Relaxed structures: Pm-3m YPt3(100) on Pnma SrZrO3(010)

2 cells of YPt3(100) on 1 of SrZrO3(010), with [01-1] along [001]; the film is strained by +0.8% and +0.0% in the plane and −0.3% along its normal. The learned potential PET-MAD placed the film on the substrate, for up to three pairs of terminations. DFT then relaxed up to 6 Å on each side of the interface, with the rest of the substrate held and the rest of the film rigid, and the same atoms of each slab alone.

The interface (30 O, 18 Pt, 10 Sr, 6 Y and 10 Zr atoms), relaxed in r2SCAN+rVV10:
74
Lattice="5.782 0 0 0 5.8258 0 0 0 44.8" pbc="T T F"
O 3.272 2.736 6.929
O 5.402 5.648 6.928
Sr 3.007 0.238 7.072
Sr 5.671 3.154 7.077
O 1.163 1.737 8.675
O 1.73 4.651 8.674
Zr 0.014 0.02 8.928
Zr 2.879 2.931 8.929
O 4.058 1.171 9.229
O 4.616 4.085 9.23
O 0.414 0.118 11.025
Sr 5.761 2.729 11.04
O 2.478 3.032 11.025
Sr 2.914 5.641 11.039
O 4.118 1.238 12.75
O 4.555 4.151 12.75
Zr 0 0 13.063
Zr 2.891 2.913 13.063
O 1.227 1.675 13.376
O 1.664 4.588 13.376
Sr 2.855 0.178 15.114
O 3.312 2.806 15.114
Sr 0.036 3.091 15.114
O 5.361 5.718 15.114
O 1.227 1.675 16.852
O 1.664 4.588 16.852
Zr 0 0 17.165
Zr 2.891 2.913 17.165
O 4.118 1.238 17.478
O 4.555 4.151 17.478
O 0.42 0.107 19.216
Sr 5.746 2.735 19.216
O 2.47 3.02 19.216
Sr 2.927 5.648 19.216
O 4.096 1.219 21.018
O 4.578 4.131 21.026
Zr 2.86 2.899 21.267
Zr 0.03 5.811 21.267
O 1.169 1.733 21.498
O 1.722 4.646 21.507
Sr 2.95 0.076 23.3
O 3.145 2.86 23.335
Sr 5.72 2.968 23.301
O 5.527 5.803 23.334
O 1.841 1.074 25.332
O 1.044 3.986 25.323
Zr 5.78 0.029 25.434
Zr 2.89 2.947 25.434
O 3.894 4.818 25.443
O 4.772 1.903 25.454
Y 2.9 0.024 27.317
Y 5.771 2.93 27.319
Pt 0.011 0.009 28.076
Pt 2.877 2.927 28.076
Pt 1.437 1.475 29.804
Pt 4.33 1.463 29.791
Pt 1.452 4.388 29.806
Pt 4.34 4.376 29.793
Y 2.892 0.014 31.829
Pt 5.78 0.014 31.85
Pt 2.891 2.926 31.85
Y 5.78 2.926 31.828
Pt 1.444 1.47 33.856
Pt 4.336 1.471 33.856
Pt 1.445 4.384 33.856
Pt 4.335 4.383 33.856
Y 2.892 0.016 35.9
Pt 5.781 0.016 35.879
Y 0.001 2.929 35.9
Pt 2.89 2.929 35.879
Pt 1.447 1.472 37.842
Pt 4.339 1.474 37.841
Pt 1.448 4.386 37.841
Pt 4.338 4.385 37.842

The strained slab of Pm-3m YPt3(100) alone (18 Pt and 6 Y atoms), relaxed in r2SCAN+rVV10:
24
Lattice="5.782 0 0 0 5.8258 0 0 0 24" pbc="T T F"
Y 2.89 0.009 6.966
Y 5.781 2.922 6.966
Pt 5.781 0.009 7.206
Pt 2.89 2.922 7.206
Pt 1.444 1.466 9.083
Pt 4.335 1.466 9.083
Pt 1.444 4.378 9.083
Pt 4.335 4.378 9.083
Y 2.89 0.009 11.113
Pt 5.781 0.009 11.116
Pt 2.89 2.922 11.116
Y 5.781 2.922 11.113
Pt 1.444 1.464 13.133
Pt 4.335 1.466 13.133
Pt 1.445 4.379 13.133
Pt 4.335 4.377 13.133
Y 2.892 0.01 15.177
Pt 5.781 0.01 15.156
Y 0.001 2.923 15.177
Pt 2.89 2.923 15.156
Pt 1.447 1.466 17.119
Pt 4.338 1.468 17.118
Pt 1.448 4.381 17.118
Pt 4.338 4.379 17.119

The interface (30 O, 18 Pt, 10 Sr, 6 Y and 10 Zr atoms), relaxed in r2SCAN+rVV10:
74
Lattice="5.782 0 0 0 5.8258 0 0 0 44.8" pbc="T T F"
O 4.189 1.306 6.755
O 4.484 4.22 6.75
Zr 5.714 0.023 7.028
Zr 2.957 2.938 7.028
O 1.35 1.535 7.251
O 1.542 4.449 7.252
Sr 2.829 0.134 8.871
Sr 0.061 3.045 8.87
O 3.302 2.832 8.981
O 5.373 5.742 8.981
O 1.225 1.672 10.708
O 1.665 4.585 10.709
Zr 2.884 2.901 11.039
Zr 0.005 5.813 11.04
O 4.118 1.238 11.339
O 4.555 4.151 11.339
O 0.42 0.107 13.076
Sr 5.746 2.735 13.076
O 2.47 3.02 13.076
Sr 2.927 5.648 13.076
O 4.118 1.238 14.814
O 4.555 4.151 14.814
Zr 0 0 15.127
Zr 2.891 2.913 15.127
O 1.227 1.675 15.44
O 1.664 4.588 15.44
Sr 2.855 0.178 17.178
O 3.312 2.806 17.178
Sr 0.036 3.091 17.178
O 5.361 5.718 17.178
O 1.227 1.675 18.916
O 1.664 4.588 18.916
Zr 0 0 19.229
Zr 2.891 2.913 19.229
O 4.118 1.238 19.542
O 4.555 4.151 19.542
O 0.402 0.1 21.273
Sr 5.754 2.739 21.272
O 2.488 3.014 21.273
Sr 2.917 5.653 21.272
O 4.133 1.25 23.072
O 4.54 4.162 23.073
Zr 2.871 2.911 23.345
Zr 0.018 5.823 23.345
O 1.227 1.672 23.552
O 1.664 4.585 23.553
Sr 2.952 0.125 25.209
Sr 5.718 3.034 25.208
O 3.157 2.833 25.424
O 5.515 5.751 25.424
Y 5.744 0.006 27.682
Y 2.925 2.92 27.682
Pt 2.854 0.003 28.174
Pt 0.034 2.917 28.173
Pt 1.445 1.46 30
Pt 4.334 1.461 29.969
Pt 1.442 4.374 30
Pt 4.335 4.373 29.97
Pt 2.89 0.003 32.03
Y 5.776 0.004 32.014
Y 2.892 2.917 32.014
Pt 5.777 2.916 32.03
Pt 1.442 1.462 34.041
Pt 4.333 1.46 34.041
Pt 1.442 4.373 34.041
Pt 4.333 4.375 34.041
Pt 2.888 0.006 36.064
Y 5.781 0.006 36.085
Y 2.89 2.919 36.085
Pt 5.779 2.919 36.064
Pt 1.446 1.464 38.026
Pt 4.336 1.462 38.027
Pt 1.445 4.375 38.027
Pt 4.336 4.377 38.026

The interface (30 O, 18 Pt, 10 Sr, 6 Y and 10 Zr atoms), relaxed in r2SCAN+rVV10:
74
Lattice="5.782 0 0 0 5.8258 0 0 0 44.8" pbc="T T F"
O 3.272 2.736 6.928
O 5.402 5.648 6.927
Sr 3.007 0.238 7.072
Sr 5.671 3.154 7.076
O 1.163 1.737 8.674
O 1.73 4.651 8.673
Zr 0.014 0.02 8.928
Zr 2.879 2.931 8.928
O 4.058 1.171 9.229
O 4.616 4.085 9.23
O 0.414 0.118 11.024
Sr 5.761 2.729 11.039
O 2.478 3.032 11.024
Sr 2.914 5.641 11.038
O 4.118 1.238 12.75
O 4.555 4.151 12.75
Zr 0 0 13.063
Zr 2.891 2.913 13.063
O 1.227 1.675 13.376
O 1.664 4.588 13.376
Sr 2.855 0.178 15.113
O 3.312 2.806 15.113
Sr 0.036 3.091 15.113
O 5.361 5.718 15.113
O 1.227 1.675 16.851
O 1.664 4.588 16.851
Zr 0 0 17.164
Zr 2.891 2.913 17.164
O 4.118 1.238 17.477
O 4.555 4.151 17.477
O 0.42 0.107 19.215
Sr 5.746 2.735 19.215
O 2.47 3.02 19.215
Sr 2.927 5.648 19.215
O 4.121 1.242 20.957
O 4.55 4.155 20.957
Zr 2.88 2.902 21.257
Zr 0.01 5.815 21.257
O 1.222 1.68 21.556
O 1.667 4.593 21.556
Sr 2.889 0.113 23.326
O 3.29 2.854 23.311
Sr 5.78 3.026 23.325
O 5.38 5.766 23.311
O 1.384 1.524 24.881
O 1.501 4.436 24.882
Zr 0.043 0.022 25.317
Zr 2.842 2.934 25.317
O 4.264 1.395 25.446
O 4.402 4.309 25.446
Pt 1.431 1.464 27.603
Pt 4.306 1.462 27.585
Pt 1.446 4.377 27.603
Pt 4.354 4.375 27.585
Y 2.844 0 29.575
Y 0.034 2.913 29.576
Pt 2.952 2.912 29.658
Pt 5.708 5.825 29.658
Pt 1.438 1.455 31.635
Pt 4.33 1.455 31.646
Pt 1.439 4.368 31.634
Pt 4.329 4.368 31.646
Pt 2.884 2.912 33.648
Pt 5.775 5.824 33.648
Y 5.775 2.911 33.67
Y 2.884 5.824 33.67
Pt 1.438 1.457 35.723
Pt 4.328 1.456 35.724
Pt 1.437 4.369 35.724
Pt 4.329 4.37 35.723
Pt 5.772 0.001 37.596
Pt 2.881 2.913 37.596
Y 2.881 0.002 37.9
Y 5.772 2.914 37.9

The strained slab of Pm-3m YPt3(100) alone (18 Pt and 6 Y atoms), relaxed in r2SCAN+rVV10:
24
Lattice="5.782 0 0 0 5.8258 0 0 0 24" pbc="T T F"
Pt 1.433 1.457 6.88
Pt 4.324 1.457 6.881
Pt 1.433 4.371 6.881
Pt 4.323 4.37 6.88
Y 2.876 -0.001 8.823
Pt 5.766 0 8.844
Pt 2.874 2.913 8.844
Y 5.766 2.912 8.823
Pt 1.43 1.455 10.868
Pt 4.322 1.456 10.867
Pt 1.431 4.369 10.868
Pt 4.321 4.367 10.868
Pt 2.877 2.912 12.868
Y 5.768 2.911 12.89
Y 2.877 5.824 12.89
Pt 5.768 5.824 12.868
Pt 1.431 1.457 14.943
Pt 4.321 1.456 14.944
Pt 1.43 4.369 14.944
Pt 4.322 4.37 14.943
Pt 5.765 0.001 16.816
Pt 2.874 2.913 16.816
Y 2.874 0.001 17.12
Y 5.765 2.914 17.12
